Relaxed point defects in Sc6WO12 (R-3)

Each is one defect in a periodic cell, named by the atoms that it adds and removes. Nearby atoms may have rearranged, and its site needn't be the most stable one. Unless it was free, the lattice is the bulk crystal's, which may come from another functional.

One interstitial Cu atom (CuO72Sc36W6, charge +1), relaxed in r2SCAN:
115
Lattice="0 -10.6715 -2.9092 -9.2418 -5.3357 2.9092 -9.2418 0 -8.7277" pbc="T T T"
W -9.244 -10.662 -11.63
O -10.823 -10.466 -10.569
O -12.745 -11.789 -9.254
O -8.463 -7.066 -9.276
Sc -14.716 -11.343 -8.991
Sc -10.537 -7.062 -8.96
Sc -10.08 -3.324 -8.935
W -13.821 -8.032 -8.738
Sc -11.391 -10.402 -8.48
Sc -7.932 -8.932 -8.494
O -10.354 -12.201 -8.188
O -16.599 -10.861 -8.211
O -7.356 -10.858 -8.202
O -10.014 -8.927 -8.187
O -11.966 -2.859 -8.179
O -15.49 -7.723 -7.751
O -17.502 -14.726 -7.679
O -6.228 -7.791 -7.676
O -12.891 -6.729 -7.676
O -8.627 -1.489 -7.685
O -13.258 -9.469 -7.649
O -14.837 -14.607 -6.862
O -14.479 -11.866 -6.892
O -10.226 -6.604 -6.867
O -7.663 -5.529 -6.895
O -9.86 -3.832 -6.856
O -12.239 -13.575 -6.814
O -8.434 -12.408 -6.366
O -17.365 -9.121 -6.366
O -6.512 -2.46 -6.366
O -11.134 -10.462 -6.347
O -8.129 -9.13 -6.348
O -13.086 -4.39 -6.335
Sc -10.518 -12.397 -6.07
Sc -16.327 -10.927 -6.074
Sc -7.078 -10.926 -6.067
Sc -10.086 -8.654 -6.06
Sc -5.97 -4.393 -6.062
Sc -15.174 -4.392 -6.027
Sc -11.703 -2.934 -6.035
W -13.882 -13.31 -5.807
W -9.24 -5.33 -5.826
Sc -13.012 -9.989 -5.552
Sc -3.745 -9.961 -5.583
Sc -16.022 -7.713 -5.596
Sc -6.779 -7.744 -5.583
Sc -12.547 -6.258 -5.592
Sc -8.393 -1.998 -5.598
O -14.982 -9.533 -5.298
O -5.72 -9.546 -5.291
O -11.965 -8.189 -5.274
O -14.635 -6.264 -5.295
O -5.422 -6.254 -5.277
O -13.273 -14.809 -4.751
O -8.619 -6.81 -4.78
O -10.831 -5.11 -4.776
O -8.242 -4.057 -4.789
O -12.936 -12.037 -4.748
O -10.25 -11.856 -4.001
O -7.664 -10.842 -3.964
O -5.256 -1.21 -3.974
O -9.827 -9.098 -3.908
O -5.677 -3.951 -3.904
O -3.825 -9.743 -3.454
O -12.755 -6.416 -3.457
O -13.112 -9.704 -3.429
O -6.539 -7.841 -3.449
O -3.528 -6.451 -3.433
Sc -5.908 -9.758 -3.163
Sc -11.73 -8.212 -3.153
Sc -14.718 -5.988 -3.155
Sc -10.036 -13.769 -3.066
Sc -2.47 -8.256 -3.143
Sc -5.51 -6.039 -3.147
W -9.245 -10.633 -2.913
W -4.649 -2.674 -2.911
Sc -6.759 -13.11 -2.664
Sc -12.58 -11.558 -2.652
Sc -3.28 -11.605 -2.672
Sc -8.453 -7.43 -2.724
Sc -2.178 -5.075 -2.655
Sc -11.472 -4.946 -2.725
Sc -7.826 -3.584 -2.726
O -11.959 -13.479 -2.363
O -5.379 -11.622 -2.394
O -1.123 -6.866 -2.377
O -10.4 -6.835 -2.353
O -7.375 -5.576 -2.361
O -9.975 -3.565 -2.363
O -8.68 -12.217 -1.927
O -3.56 -1.387 -1.929
O -10.825 -10.473 -1.846
O -8.258 -9.43 -1.824
O -3.995 -4.108 -1.833
O -6.195 -2.413 -1.833
O -5.552 -9.291 -1.065
O -12.32 -8.265 -1.081
O -5.175 -6.528 -1.079
Cu -9.235 -5.331 -1.072
O -9.86 -14.508 -1.037
O -3.001 -8.224 -1.043
O -0.999 -1.269 -1.03
O -6.529 -13.139 -0.549
O -8.501 -7.092 -0.535
O -11.128 -5.085 -0.537
O -1.883 -5.139 -0.518
O -8.094 -3.798 -0.545
Sc -10.775 -7.122 -0.142
Sc -6.915 -5.776 -0.135
Sc -8.408 -12.675 0.23
Sc -7.977 -8.929 0.253
Sc -3.75 -4.662 0.256
O -10.063 -8.928 0.557
O -5.718 -4.238 0.556
O -7.641 -5.55 1.877

One interstitial Cu atom (CuO72Sc36W6, charge +3, atomic moments summing to 1.9 μB), loosely relaxed in r2SCAN:
115
Lattice="0 -10.6715 -2.9092 -9.2418 -5.3357 2.9092 -9.2418 0 -8.7277" pbc="T T T"
W -9.237 -10.658 -11.581
O -10.812 -10.438 -10.532
O -8.46 -7.074 -9.281
O -12.74 -11.786 -9.245
Sc -14.715 -11.35 -9
Sc -10.532 -7.052 -8.97
Sc -10.087 -3.322 -8.925
Sc -7.959 -8.939 -8.479
Sc -11.392 -10.412 -8.448
O -10.354 -12.207 -8.169
O -7.358 -10.86 -8.201
O -10.03 -8.917 -8.167
O -11.967 -2.858 -8.161
O -15.546 -7.727 -7.789
O -17.473 -14.735 -7.656
O -6.23 -7.801 -7.669
O -12.939 -6.716 -7.684
O -8.639 -1.494 -7.673
O -13.27 -9.445 -7.635
O -14.789 -14.613 -6.851
O -14.459 -11.882 -6.9
O -10.255 -6.59 -6.883
O -7.674 -5.554 -6.914
O -9.845 -3.823 -6.861
O -12.183 -13.601 -6.747
O -8.419 -12.423 -6.365
O -17.373 -9.12 -6.369
O -6.518 -2.465 -6.374
O -11.125 -10.481 -6.319
O -8.128 -9.143 -6.34
O -13.095 -4.384 -6.327
Sc -10.492 -12.394 -6.064
Sc -16.338 -10.916 -6.089
Sc -7.068 -10.92 -6.068
Sc -5.999 -4.396 -6.057
Sc -10.08 -8.635 -6.048
Sc -15.172 -4.393 -6.002
Sc -11.704 -2.942 -6.02
W -9.249 -5.333 -5.865
W -13.905 -13.291 -5.782
Sc -3.712 -9.924 -5.582
Sc -6.779 -7.751 -5.593
Sc -16.024 -7.716 -5.606
Sc -12.556 -6.265 -5.623
Sc -8.397 -1.998 -5.608
Sc -13.014 -9.98 -5.535
O -14.989 -9.543 -5.29
O -5.683 -9.549 -5.302
O -11.96 -8.189 -5.263
O -14.633 -6.274 -5.298
O -5.439 -6.251 -5.267
O -8.652 -6.853 -4.825
O -10.841 -5.086 -4.814
O -8.201 -4.074 -4.83
O -13.252 -14.803 -4.721
O -12.949 -12.025 -4.726
O -10.208 -11.889 -4.01
O -7.671 -10.799 -3.97
O -5.266 -1.247 -3.991
O -9.841 -9.067 -3.852
O -5.705 -3.974 -3.846
O -6.556 -7.859 -3.455
O -12.75 -6.403 -3.461
O -13.109 -9.679 -3.402
O -3.806 -9.743 -3.45
O -3.562 -6.441 -3.415
Sc -5.879 -9.776 -3.17
Sc -11.755 -8.187 -3.152
Sc -14.732 -6.006 -3.161
Sc -2.468 -8.242 -3.126
Sc -5.533 -6.069 -3.134
Sc -9.997 -13.767 -2.974
W -9.243 -10.664 -2.906
W -4.622 -2.66 -2.904
Sc -8.49 -7.56 -2.837
Sc -11.561 -4.846 -2.846
Sc -7.697 -3.556 -2.838
Sc -6.729 -13.141 -2.656
Sc -3.243 -11.598 -2.658
Sc -2.177 -5.068 -2.651
Sc -12.608 -11.553 -2.637
O -11.931 -13.468 -2.354
O -5.376 -11.65 -2.405
O -1.119 -6.847 -2.38
O -10.351 -6.682 -2.37
O -7.547 -5.612 -2.405
O -9.858 -3.696 -2.386
O -8.645 -12.26 -1.959
O -3.537 -1.346 -1.961
O -10.814 -10.529 -1.839
O -8.279 -9.438 -1.801
O -3.977 -4.073 -1.815
O -6.186 -2.4 -1.819
Cu -9.245 -5.324 -1.453
O -5.537 -9.304 -1.082
O -12.299 -8.254 -1.079
O -3.018 -8.191 -1.05
O -5.235 -6.525 -1.088
O -9.836 -14.473 -0.985
O -1.043 -1.246 -0.978
O -6.528 -13.141 -0.545
O -8.628 -6.954 -0.518
O -1.886 -5.13 -0.518
O -10.94 -5.041 -0.495
O -8.135 -3.972 -0.532
Sc -10.788 -7.097 -0.062
Sc -6.925 -5.808 -0.055
W -4.583 -8.037 -0.026
Sc -8.409 -12.689 0.235
Sc -7.996 -8.93 0.252
Sc -3.752 -4.653 0.264
O -7.363 -10.845 0.508
O -10.068 -8.901 0.557
O -5.734 -4.254 0.564
O -7.646 -5.569 1.914

One interstitial Cu atom (CuO72Sc36W6, charge +2, atomic moments summing to 1 μB), relaxed in r2SCAN:
115
Lattice="0 -10.6715 -2.9092 -9.2418 -5.3357 2.9092 -9.2418 0 -8.7277" pbc="T T T"
W -9.249 -10.657 -11.605
O -10.822 -10.452 -10.551
O -12.747 -11.787 -9.252
O -8.466 -7.068 -9.274
Sc -14.723 -11.359 -9.005
Sc -10.541 -7.06 -8.963
Sc -10.09 -3.333 -8.926
W -13.829 -8.04 -8.74
Sc -11.399 -10.4 -8.463
Sc -7.946 -8.931 -8.487
O -10.357 -12.197 -8.182
O -16.596 -10.876 -8.205
O -7.349 -10.85 -8.204
O -10.021 -8.922 -8.175
O -11.972 -2.864 -8.171
O -15.507 -7.738 -7.752
O -17.493 -14.729 -7.669
O -6.233 -7.784 -7.673
O -12.912 -6.722 -7.683
O -8.634 -1.488 -7.675
O -13.263 -9.454 -7.635
O -14.818 -14.607 -6.851
O -14.466 -11.873 -6.901
O -10.237 -6.595 -6.871
O -7.664 -5.539 -6.895
O -9.853 -3.83 -6.859
O -12.223 -13.589 -6.787
O -8.414 -12.395 -6.376
O -17.37 -9.13 -6.355
O -6.513 -2.459 -6.365
O -11.132 -10.448 -6.333
O -8.124 -9.128 -6.342
O -13.096 -4.384 -6.333
Sc -10.501 -12.379 -6.078
Sc -16.329 -10.926 -6.074
Sc -7.063 -10.911 -6.071
Sc -5.977 -4.386 -6.052
Sc -10.08 -8.64 -6.048
Sc -15.177 -4.401 -6.016
Sc -11.702 -2.939 -6.031
W -13.899 -13.288 -5.797
W -9.238 -5.335 -5.84
Sc -3.71 -9.945 -5.589
Sc -16.027 -7.715 -5.597
Sc -6.774 -7.74 -5.586
Sc -12.549 -6.255 -5.607
Sc -8.395 -1.988 -5.607
Sc -13.005 -9.969 -5.53
O -14.981 -9.539 -5.283
O -5.684 -9.542 -5.3
O -11.953 -8.175 -5.255
O -14.63 -6.272 -5.291
O -5.431 -6.244 -5.264
O -8.633 -6.826 -4.794
O -10.839 -5.086 -4.799
O -8.228 -4.054 -4.804
O -13.255 -14.792 -4.729
O -12.948 -12.021 -4.735
O -10.24 -11.85 -4.009
O -7.674 -10.811 -3.981
O -5.254 -1.228 -3.983
O -5.702 -3.96 -3.861
O -9.823 -9.061 -3.849
O -3.813 -9.751 -3.454
O -12.744 -6.39 -3.453
O -13.099 -9.676 -3.401
O -6.543 -7.855 -3.447
O -3.56 -6.45 -3.418
Sc -5.891 -9.778 -3.169
Sc -14.721 -5.994 -3.158
Sc -2.472 -8.253 -3.135
Sc -11.733 -8.169 -3.145
Sc -5.536 -6.051 -3.129
Sc -10.019 -13.77 -3.04
W -9.242 -10.662 -2.905
W -4.624 -2.662 -2.905
Sc -8.469 -7.558 -2.773
Sc -11.528 -4.835 -2.81
Sc -7.758 -3.542 -2.797
Sc -6.751 -13.158 -2.664
Sc -3.267 -11.609 -2.665
Sc -12.595 -11.55 -2.639
Sc -2.183 -5.077 -2.648
O -11.944 -13.473 -2.362
O -5.386 -11.653 -2.407
O -1.123 -6.863 -2.38
O -7.519 -5.605 -2.376
O -9.953 -3.539 -2.394
O -10.344 -6.729 -2.349
O -8.664 -12.264 -1.962
O -3.538 -1.36 -1.95
O -10.812 -10.516 -1.83
O -8.246 -9.474 -1.801
O -3.991 -4.091 -1.822
O -6.188 -2.403 -1.823
Cu -9.243 -5.327 -1.448
O -5.535 -9.308 -1.075
O -12.299 -8.253 -1.076
O -5.231 -6.536 -1.08
O -9.854 -14.503 -1.019
O -3.013 -8.208 -1.046
O -1.017 -1.266 -1.004
O -6.534 -13.153 -0.553
O -8.142 -3.922 -0.554
O -8.533 -7.111 -0.507
O -1.895 -5.142 -0.515
O -10.968 -5.049 -0.528
Sc -10.736 -7.111 -0.1
Sc -6.956 -5.822 -0.087
Sc -8.408 -12.682 0.236
Sc -7.99 -8.946 0.267
Sc -3.764 -4.664 0.261
O -10.076 -8.928 0.569
O -5.742 -4.267 0.558
O -7.645 -5.573 1.902
